Relaxed structures: Fm-3m TiN(100) on P63/m Nb3Te4(10-10)

13 cells of TiN(100) on 3 of Nb3Te4(10-10), with [05-1] along [1-210]; the film is strained by +1.4% and −0.4% in the plane and +0.0% along its normal. The learned potential PET-MAD placed the film on the substrate, for up to three pairs of terminations. DFT then relaxed up to 6 Å on each side of the interface, with the rest of the substrate held and the rest of the film rigid, and the same atoms of each slab alone.

The interface (78 N, 36 Nb, 48 Te and 78 Ti atoms), relaxed in r2SCAN+rVV10:
240
Lattice="0 10.7519 0 -10.9446 0 0 0 0 43.2" pbc="T T F"
Te -8.206 1.991 6.731
Te -4.557 1.991 6.731
Te -0.909 1.991 6.731
Te -10.031 5.29 7.047
Te -6.383 5.29 7.047
Te -2.735 5.29 7.047
Te -10.032 9.3 7.235
Te -6.384 9.3 7.235
Te -2.735 9.3 7.235
Nb -8.208 7.309 7.967
Nb -4.559 7.309 7.967
Nb -0.911 7.309 7.967
Nb -10.032 1.357 8.699
Nb -6.384 1.357 8.699
Nb -2.736 1.357 8.699
Nb -8.209 3.821 8.812
Nb -4.561 3.821 8.812
Nb -0.913 3.821 8.812
Nb -10.034 8.433 9.928
Nb -6.386 8.433 9.928
Nb -2.738 8.433 9.928
Te -8.207 10.644 10.367
Te -4.559 10.644 10.367
Te -0.911 10.644 10.367
Te -8.211 6.372 10.525
Te -4.563 6.372 10.525
Te -0.914 6.372 10.525
Te -10.032 3.154 10.813
Te -6.383 3.154 10.813
Te -2.735 3.154 10.813
Nb -10.033 0.667 12.512
Nb -6.384 0.667 12.512
Nb -2.736 0.667 12.512
Te -10.033 8.653 12.853
Te -6.384 8.653 12.853
Te -2.736 8.653 12.853
Te -8.208 2.099 14.056
Te -4.56 2.099 14.056
Te -0.912 2.099 14.056
Nb -8.208 10.085 14.397
Nb -4.56 10.085 14.397
Nb -0.912 10.085 14.397
Te -8.208 7.535 15.992
Te -4.56 7.535 15.992
Te -0.912 7.535 15.992
Te -10.033 0 16.558
Te -6.384 0 16.558
Te -2.736 0 16.558
Te -10.033 4.258 16.593
Te -6.384 4.258 16.593
Te -2.736 4.258 16.593
Nb -8.208 2.205 17.061
Nb -4.56 2.205 17.061
Nb -0.912 2.205 17.061
Nb -10.033 6.914 18.004
Nb -6.384 6.914 18.004
Nb -2.736 6.914 18.004
Nb -8.208 9.214 18.216
Nb -4.56 9.214 18.216
Nb -0.912 9.214 18.216
Nb -10.031 3.164 19.165
Nb -6.409 3.173 19.168
Nb -2.717 3.183 19.178
Te -8.213 1.129 19.655
Te -0.909 1.136 19.658
Te -4.563 1.156 19.66
Te -4.569 5.349 19.654
Te -8.222 5.359 19.673
Te -0.872 5.377 19.678
Te -10.033 8.624 20.201
Te -6.369 8.617 20.205
Te -2.747 8.623 20.206
Nb -2.74 6.063 21.749
Nb -6.394 6.042 21.772
Nb -9.96 6.097 21.858
Te -2.703 3.282 22.288
Te -6.452 3.229 22.391
Te -10.023 3.331 22.452
Te -0.92 7.675 23.139
Te -8.135 7.761 23.113
Te -4.527 7.51 23.227
Nb -4.582 4.751 23.665
Nb -0.953 4.968 23.671
Nb -8.142 5.026 23.769
N -9.021 3.464 25.829
N -4.822 4.296 25.779
N -0.677 5.109 25.819
N -7.461 5.915 25.842
N -4.017 0.151 25.876
N -10.738 0.973 25.876
N -6.525 1.783 25.895
N -2.314 2.601 25.916
Ti -6.895 3.796 25.949
Ti -5.269 6.45 25.926
Ti -7.852 8.036 25.95
N -8.237 10.089 25.9
Ti -1.909 0.564 26.04
Ti -8.632 1.377 26.016
Ti -4.396 2.156 26.006
Ti -0.172 2.97 25.996
Ti -2.743 4.682 25.993
Ti -9.594 5.592 26.021
N -3.169 6.808 25.998
Ti -1.113 7.252 25.958
N -9.949 7.621 25.974
N -5.752 8.454 25.956
Ti -3.611 8.856 26.015
N -1.511 9.288 25.952
Ti -10.338 9.676 26.041
Ti -6.137 10.487 26.04
N -1.911 0.57 28.012
Ti -10.756 0.987 28.043
N -8.64 1.399 27.993
Ti -6.531 1.816 28.042
N -4.431 2.229 27.99
Ti -2.323 2.643 28.033
N -0.222 3.057 27.995
Ti -9.045 3.484 28.006
N -6.956 3.883 27.981
Ti -4.862 4.311 27.959
N -2.759 4.709 28.01
Ti -0.664 5.125 28
N -9.5 5.536 28.016
Ti -7.404 5.936 27.971
N -5.293 6.354 27.992
Ti -3.177 6.776 28.035
N -1.083 7.189 28.021
N -7.819 8.007 28.003
Ti -5.722 8.406 28.034
N -3.606 8.843 28.012
N -10.336 9.673 28.015
Ti -8.231 10.069 28.045
N -6.127 10.489 28.01
Ti -4.016 0.152 28.052
Ti -9.922 7.605 28.056
Ti -1.502 9.247 28.055
Ti -1.914 0.577 30.105
N -10.751 0.987 30.148
Ti -8.646 1.403 30.097
N -6.542 1.814 30.144
Ti -4.442 2.226 30.094
N -2.329 2.639 30.143
Ti -0.214 3.058 30.092
N -9.062 3.466 30.132
Ti -6.963 3.882 30.096
N -4.857 4.294 30.119
Ti -2.754 4.701 30.111
N -0.654 5.119 30.134
Ti -9.497 5.526 30.1
N -7.391 5.944 30.121
Ti -5.285 6.355 30.112
N -3.185 6.773 30.148
Ti -1.081 7.186 30.124
Ti -7.803 8.009 30.112
N -5.706 8.425 30.15
Ti -3.611 8.844 30.107
Ti -10.329 9.671 30.103
Ti -6.129 10.502 30.1
N -4.021 0.16 30.151
N -9.916 7.601 30.155
N -1.495 9.257 30.157
N -8.229 10.082 30.151
Ti -4.021 0.159 32.242
N -1.914 0.571 32.213
Ti -10.757 0.986 32.242
N -8.649 1.398 32.213
Ti -6.547 1.813 32.242
N -4.44 2.225 32.213
Ti -2.338 2.64 32.242
N -0.23 3.052 32.213
Ti -9.073 3.467 32.242
N -6.965 3.879 32.213
Ti -4.863 4.294 32.242
N -2.756 4.706 32.213
Ti -0.654 5.121 32.242
N -9.491 5.533 32.213
Ti -7.389 5.948 32.242
N -5.282 6.36 32.213
Ti -3.179 6.775 32.242
N -1.072 7.187 32.213
Ti -9.915 7.602 32.242
N -7.807 8.014 32.213
Ti -5.705 8.429 32.242
N -3.598 8.841 32.213
Ti -1.496 9.256 32.242
N -10.333 9.668 32.213
Ti -8.231 10.083 32.242
N -6.124 10.495 32.213
N -4.019 0.156 34.339
Ti -1.915 0.57 34.319
N -10.754 0.983 34.339
Ti -8.65 1.397 34.319
N -6.544 1.81 34.339
Ti -4.441 2.224 34.319
N -2.335 2.638 34.339
Ti -0.232 3.052 34.319
N -9.07 3.465 34.339
Ti -6.967 3.879 34.319
N -4.86 4.292 34.339
Ti -2.757 4.706 34.319
N -0.651 5.119 34.339
Ti -9.492 5.533 34.319
N -7.386 5.946 34.339
Ti -5.283 6.36 34.319
N -3.177 6.773 34.339
Ti -1.073 7.187 34.319
N -9.912 7.6 34.339
Ti -7.809 8.014 34.319
N -5.702 8.427 34.339
Ti -3.599 8.841 34.319
N -1.493 9.254 34.339
Ti -10.334 9.668 34.319
N -8.228 10.081 34.339
Ti -6.125 10.495 34.319
Ti -4.018 0.157 36.315
Ti -10.753 0.984 36.315
Ti -6.544 1.811 36.315
Ti -2.334 2.638 36.315
Ti -9.07 3.465 36.315
Ti -4.86 4.292 36.315
Ti -0.651 5.119 36.315
Ti -7.386 5.946 36.315
Ti -3.176 6.773 36.315
Ti -9.912 7.6 36.315
Ti -5.702 8.427 36.315
Ti -1.493 9.254 36.315
Ti -8.228 10.081 36.315
N -1.913 0.572 36.491
N -8.648 1.399 36.491
N -4.439 2.226 36.491
N -0.229 3.053 36.491
N -6.964 3.88 36.491
N -2.755 4.707 36.491
N -9.49 5.534 36.491
N -5.28 6.361 36.491
N -1.071 7.188 36.491
N -7.806 8.015 36.491
N -3.597 8.842 36.491
N -10.332 9.669 36.491
N -6.122 10.497 36.491

The strained slab of Fm-3m TiN(100) alone (78 N and 78 Ti atoms), relaxed in r2SCAN+rVV10:
156
Lattice="0 10.7519 0 -10.9446 0 0 0 0 24" pbc="T T F"
N -4.012 0.172 6.695
N -10.747 0.999 6.696
N -6.538 1.826 6.696
N -2.328 2.653 6.695
N -9.063 3.48 6.696
N -4.854 4.307 6.695
N -0.644 5.134 6.696
N -7.38 5.961 6.696
N -3.17 6.789 6.695
N -9.905 7.616 6.695
N -5.696 8.443 6.696
N -1.486 9.27 6.696
N -8.222 10.097 6.695
Ti -1.907 0.585 6.862
Ti -8.642 1.412 6.862
Ti -4.433 2.24 6.862
Ti -0.224 3.067 6.862
Ti -6.958 3.894 6.862
Ti -2.749 4.721 6.862
Ti -9.484 5.548 6.862
Ti -5.275 6.375 6.862
Ti -1.065 7.202 6.862
Ti -7.801 8.029 6.862
Ti -3.591 8.856 6.862
Ti -10.326 9.683 6.862
Ti -6.117 10.51 6.862
N -1.907 0.586 8.834
N -8.642 1.413 8.834
N -4.433 2.24 8.834
N -0.224 3.067 8.834
N -6.959 3.894 8.834
N -2.749 4.721 8.834
N -9.484 5.548 8.834
N -5.275 6.375 8.834
N -1.065 7.202 8.834
N -7.8 8.029 8.834
N -3.591 8.856 8.834
N -10.326 9.683 8.834
N -6.117 10.511 8.834
Ti -4.012 0.172 8.863
Ti -10.747 0.999 8.863
Ti -6.538 1.826 8.863
Ti -2.328 2.653 8.863
Ti -9.063 3.481 8.863
Ti -4.854 4.308 8.863
Ti -0.644 5.135 8.863
Ti -7.38 5.961 8.863
Ti -3.17 6.789 8.863
Ti -9.905 7.616 8.863
Ti -5.695 8.443 8.863
Ti -1.487 9.27 8.863
Ti -8.222 10.097 8.863
Ti -1.907 0.585 10.926
Ti -8.642 1.413 10.926
Ti -4.433 2.24 10.926
Ti -0.224 3.067 10.926
Ti -6.958 3.894 10.926
Ti -2.749 4.721 10.926
Ti -9.484 5.548 10.926
Ti -5.274 6.375 10.926
Ti -1.065 7.202 10.926
Ti -7.801 8.029 10.926
Ti -3.591 8.856 10.926
Ti -10.326 9.684 10.926
Ti -6.117 10.511 10.926
N -4.012 0.172 10.977
N -10.747 0.999 10.977
N -6.538 1.826 10.977
N -2.328 2.653 10.977
N -9.063 3.48 10.977
N -4.853 4.307 10.977
N -0.644 5.134 10.977
N -7.379 5.961 10.977
N -3.17 6.788 10.977
N -9.905 7.616 10.977
N -5.695 8.443 10.977
N -1.486 9.27 10.977
N -8.221 10.097 10.977
N -1.906 0.585 13.043
N -8.641 1.412 13.043
N -4.431 2.239 13.043
N -0.222 3.066 13.043
N -6.957 3.893 13.043
N -2.748 4.72 13.043
N -9.483 5.548 13.043
N -5.273 6.375 13.043
N -1.064 7.202 13.043
N -7.799 8.029 13.043
N -3.589 8.856 13.043
N -10.325 9.683 13.043
N -6.115 10.51 13.043
Ti -4.013 0.173 13.072
Ti -10.748 1 13.072
Ti -6.538 1.827 13.072
Ti -2.329 2.654 13.072
Ti -9.064 3.481 13.072
Ti -4.855 4.308 13.072
Ti -0.645 5.135 13.072
Ti -7.38 5.962 13.072
Ti -3.171 6.79 13.072
Ti -9.906 7.617 13.072
Ti -5.697 8.444 13.072
Ti -1.487 9.271 13.072
Ti -8.222 10.098 13.072
Ti -1.907 0.585 15.149
Ti -8.642 1.412 15.149
Ti -4.433 2.239 15.149
Ti -0.223 3.066 15.149
Ti -6.958 3.893 15.149
Ti -2.749 4.72 15.149
Ti -9.484 5.547 15.149
Ti -5.274 6.374 15.149
Ti -1.065 7.201 15.149
Ti -7.8 8.028 15.149
Ti -3.591 8.855 15.149
Ti -10.326 9.683 15.149
Ti -6.116 10.51 15.149
N -4.01 0.171 15.169
N -10.745 0.998 15.169
N -6.536 1.825 15.169
N -2.326 2.652 15.169
N -9.061 3.479 15.169
N -4.852 4.306 15.169
N -0.642 5.133 15.169
N -7.378 5.96 15.169
N -3.168 6.787 15.169
N -9.903 7.614 15.169
N -5.694 8.441 15.169
N -1.484 9.268 15.169
N -8.219 10.095 15.169
Ti -4.01 0.171 17.144
Ti -10.745 0.998 17.144
Ti -6.535 1.825 17.144
Ti -2.326 2.652 17.144
Ti -9.061 3.479 17.144
Ti -4.852 4.306 17.144
Ti -0.642 5.133 17.144
Ti -7.377 5.96 17.144
Ti -3.168 6.787 17.144
Ti -9.903 7.614 17.144
Ti -5.694 8.442 17.144
Ti -1.484 9.269 17.144
Ti -8.219 10.096 17.144
N -1.904 0.586 17.321
N -8.639 1.413 17.321
N -4.43 2.24 17.321
N -0.22 3.067 17.321
N -6.955 3.894 17.321
N -2.746 4.721 17.321
N -9.481 5.549 17.321
N -5.272 6.376 17.321
N -1.062 7.203 17.321
N -7.797 8.03 17.321
N -3.588 8.857 17.321
N -10.323 9.684 17.321
N -6.114 10.511 17.321

The interface (78 N, 36 Nb, 48 Te and 78 Ti atoms), relaxed in r2SCAN+rVV10:
240
Lattice="0 10.7519 0 -10.9446 0 0 0 0 43.2" pbc="T T F"
Te -10.031 3.239 6.578
Te -6.383 3.239 6.578
Te -2.735 3.239 6.578
Nb -10.032 5.915 6.574
Nb -6.384 5.915 6.574
Nb -2.736 5.915 6.574
Te -8.21 7.57 7.839
Te -4.562 7.57 7.839
Te -0.914 7.57 7.839
Nb -8.206 4.706 8.212
Nb -4.558 4.706 8.212
Nb -0.909 4.706 8.212
Te -8.21 2.136 9.841
Te -4.562 2.136 9.841
Te -0.913 2.136 9.841
Te -10.031 5.372 10.403
Te -6.383 5.372 10.403
Te -2.735 5.372 10.403
Te -10.032 9.61 10.418
Te -6.384 9.61 10.418
Te -2.736 9.61 10.418
Nb -8.21 7.571 10.902
Nb -4.562 7.571 10.902
Nb -0.913 7.571 10.902
Nb -10.033 1.538 11.849
Nb -6.384 1.538 11.849
Nb -2.736 1.538 11.849
Nb -8.208 3.838 12.062
Nb -4.56 3.838 12.062
Nb -0.912 3.838 12.062
Nb -10.033 8.547 13.004
Nb -6.384 8.547 13.004
Nb -2.736 8.547 13.004
Te -8.208 0 13.508
Te -4.56 0 13.508
Te -0.912 0 13.508
Te -8.208 6.494 13.473
Te -4.56 6.494 13.473
Te -0.912 6.494 13.473
Te -10.033 3.217 14.074
Te -6.384 3.217 14.074
Te -2.736 3.217 14.074
Nb -10.033 0.667 15.669
Nb -6.384 0.667 15.669
Nb -2.736 0.667 15.669
Te -10.033 8.653 16.01
Te -6.384 8.653 16.01
Te -2.736 8.653 16.01
Te -8.208 2.099 17.213
Te -4.56 2.099 17.213
Te -0.912 2.099 17.213
Nb -8.208 10.085 17.554
Nb -4.56 10.085 17.554
Nb -0.912 10.085 17.554
Te -0.917 7.545 19.183
Te -8.205 7.57 19.196
Te -4.549 7.558 19.2
Te -10.025 4.36 19.602
Te -6.381 4.363 19.599
Te -2.737 4.357 19.616
Te -10.025 0.082 19.707
Te -6.393 0.073 19.707
Te -2.725 0.091 19.698
Nb -8.195 2.315 20.167
Nb -4.57 2.303 20.163
Nb -0.899 2.317 20.176
Nb -10.03 6.896 21.183
Nb -6.378 6.918 21.196
Nb -2.719 6.937 21.218
Nb -4.543 9.341 21.317
Nb -0.905 9.312 21.31
Nb -8.236 9.309 21.356
Nb -10.02 3.387 22.162
Nb -6.369 3.37 22.154
Nb -2.752 3.357 22.162
Te -8.206 1.393 22.859
Te -4.559 1.361 22.875
Te -0.889 1.4 22.897
Te -4.59 5.418 22.988
Te -0.943 5.415 23.005
Te -8.209 5.477 22.985
Te -10.076 8.65 23.279
Te -6.365 8.738 23.255
Te -2.728 8.797 23.275
N -6.708 0.148 26.04
N -2.506 0.962 26.036
N -9.238 1.793 26.044
N -5.015 2.631 26.035
N -0.805 3.442 26.038
N -7.536 4.256 26.043
N -10.059 5.929 26.044
Ti -4.601 0.572 26.111
Ti -0.402 1.374 26.096
Ti -7.131 2.206 26.12
Ti -2.908 3.034 26.14
Ti -9.65 3.855 26.136
Ti -5.414 4.7 26.092
N -3.311 5.101 26.054
Ti -1.21 5.518 26.064
Ti -7.97 6.307 26.078
N -5.857 6.747 26.054
Ti -3.749 7.158 26.125
N -1.635 7.57 26.07
Ti -10.47 8.012 26.092
N -8.377 8.411 26.074
Ti -6.282 8.815 26.093
N -4.199 9.244 26.078
Ti -2.095 9.633 26.103
N -10.924 10.081 26.057
Ti -8.803 10.495 26.141
N -4.599 0.554 28.118
N -0.39 1.378 28.116
N -7.122 2.205 28.117
Ti -5.022 2.624 28.149
N -2.911 3.033 28.119
Ti -0.808 3.453 28.149
N -9.647 3.862 28.119
Ti -7.53 4.279 28.148
N -5.433 4.691 28.113
N -1.223 5.516 28.116
Ti -10.068 5.939 28.147
N -7.962 6.337 28.112
Ti -5.868 6.76 28.148
N -3.752 7.169 28.119
Ti -1.633 7.575 28.149
N -10.486 7.998 28.129
Ti -8.379 8.393 28.149
N -6.281 8.82 28.138
N -2.073 9.644 28.124
Ti -10.923 10.059 28.15
N -8.807 10.474 28.123
Ti -6.695 0.128 28.153
Ti -2.492 0.955 28.151
Ti -9.235 1.794 28.155
Ti -3.321 5.103 28.152
Ti -4.182 9.24 28.152
Ti -4.597 0.555 30.227
Ti -0.387 1.379 30.23
Ti -7.122 2.208 30.226
Ti -2.91 3.034 30.224
Ti -9.647 3.858 30.224
Ti -5.434 4.686 30.228
Ti -1.225 5.513 30.233
Ti -7.961 6.337 30.229
Ti -3.752 7.165 30.227
Ti -10.486 7.996 30.233
Ti -6.279 8.821 30.235
Ti -2.071 9.649 30.229
Ti -8.805 10.48 30.225
N -6.701 0.14 30.269
N -2.492 0.966 30.268
N -9.226 1.793 30.27
N -5.016 2.62 30.267
N -0.806 3.446 30.267
N -7.541 4.273 30.267
N -3.33 5.1 30.27
N -10.065 5.927 30.268
N -5.857 6.753 30.269
N -1.647 7.581 30.27
N -8.383 8.409 30.27
N -4.175 9.236 30.271
N -10.91 10.063 30.269
N -4.593 0.551 32.338
N -0.383 1.378 32.338
N -7.118 2.205 32.338
N -2.909 3.032 32.338
N -9.644 3.859 32.338
N -5.434 4.686 32.338
N -1.225 5.513 32.338
N -7.96 6.341 32.338
N -3.751 7.168 32.338
N -10.486 7.995 32.338
N -6.276 8.822 32.338
N -2.067 9.649 32.338
N -8.802 10.476 32.338
Ti -6.7 0.139 32.367
Ti -2.49 0.966 32.367
Ti -9.225 1.793 32.367
Ti -5.016 2.62 32.367
Ti -0.806 3.447 32.367
Ti -7.542 4.274 32.367
Ti -3.332 5.101 32.367
Ti -10.067 5.928 32.367
Ti -5.858 6.755 32.367
Ti -1.648 7.583 32.367
Ti -8.383 8.41 32.367
Ti -4.174 9.237 32.367
Ti -10.909 10.064 32.367
Ti -4.594 0.551 34.444
Ti -0.384 1.378 34.444
Ti -7.119 2.205 34.444
Ti -2.91 3.032 34.444
Ti -9.645 3.859 34.444
Ti -5.436 4.686 34.444
Ti -1.226 5.513 34.444
Ti -7.961 6.34 34.444
Ti -3.752 7.167 34.444
Ti -10.487 7.994 34.444
Ti -6.277 8.822 34.444
Ti -2.068 9.649 34.444
Ti -8.803 10.476 34.444
N -6.697 0.137 34.464
N -2.487 0.964 34.464
N -9.223 1.791 34.464
N -5.013 2.618 34.464
N -0.804 3.445 34.464
N -7.539 4.272 34.464
N -3.329 5.099 34.464
N -10.064 5.926 34.464
N -5.855 6.753 34.464
N -1.645 7.58 34.464
N -8.381 8.407 34.464
N -4.171 9.234 34.464
N -10.906 10.062 34.464
Ti -6.697 0.137 36.44
Ti -2.487 0.964 36.44
Ti -9.222 1.791 36.44
Ti -5.013 2.618 36.44
Ti -0.803 3.445 36.44
Ti -7.538 4.272 36.44
Ti -3.329 5.099 36.44
Ti -10.064 5.926 36.44
Ti -5.855 6.753 36.44
Ti -1.645 7.58 36.44
Ti -8.38 8.408 36.44
Ti -4.171 9.235 36.44
Ti -10.906 10.062 36.44
N -4.591 0.552 36.616
N -0.382 1.379 36.616
N -7.117 2.206 36.616
N -2.907 3.033 36.616
N -9.643 3.86 36.616
N -5.433 4.688 36.616
N -1.224 5.514 36.616
N -7.959 6.342 36.616
N -3.749 7.169 36.616
N -10.484 7.996 36.616
N -6.275 8.823 36.616
N -2.066 9.65 36.616
N -8.801 10.477 36.616
